Relaxed structures: P6/mmm TiB2(0001) on P63/mmc AlTi4N3(0001)

1 cell of TiB2(0001) on 1 of AlTi4N3(0001), with [2-1-10] along [11-20]; the film is strained by −1.6% and −1.6% in the plane and +0.4% along its normal. The learned potential PET-MAD placed the film on the substrate, for up to three pairs of terminations. DFT then relaxed up to 6 Å on each side of the interface, with the rest of the substrate held and the rest of the film rigid, and the same atoms of each slab alone.

The interface (1 Al, 8 B, 3 N and 8 Ti atoms), relaxed in r2SCAN+rVV10:
20
Lattice="2.9785 0 0 -1.4892 2.5794 0 0 0 35.84" pbc="T T F"
Al 1.485 0.855 6.745
Ti 1.485 2.578 8.966
N -0.004 1.719 10.119
Ti 1.482 0.859 11.315
N 1.482 2.579 12.572
Ti -0.005 1.718 13.811
N 1.482 0.86 14.968
Ti 2.971 0 16.218
B 1.481 0.86 17.879
B -0.009 1.72 17.853
Ti 2.97 0.001 19.475
B 1.481 0.861 21.096
B -0.008 1.72 21.097
Ti 2.97 0.001 22.712
B 1.481 0.861 24.328
B -0.009 1.72 24.328
Ti 2.969 0 25.929
B 1.478 0.86 27.557
B -0.011 1.719 27.557
Ti 2.967 0.001 29.15

The strained slab of P6/mmm TiB2(0001) alone (8 B and 4 Ti atoms), relaxed in r2SCAN+rVV10:
12
Lattice="2.9785 0 0 -1.4892 2.5794 0 0 0 25.6" pbc="T T F"
B 1.485 0.859 7.177
B -0.002 1.718 7.177
Ti 1.487 2.578 8.687
B 1.486 0.86 10.345
B -0.002 1.718 10.345
Ti 1.487 2.579 11.966
B 1.487 0.859 13.582
B -0.003 1.719 13.582
Ti 1.486 2.579 15.183
B 1.485 0.859 16.811
B -0.005 1.718 16.811
Ti 1.484 2.579 18.404
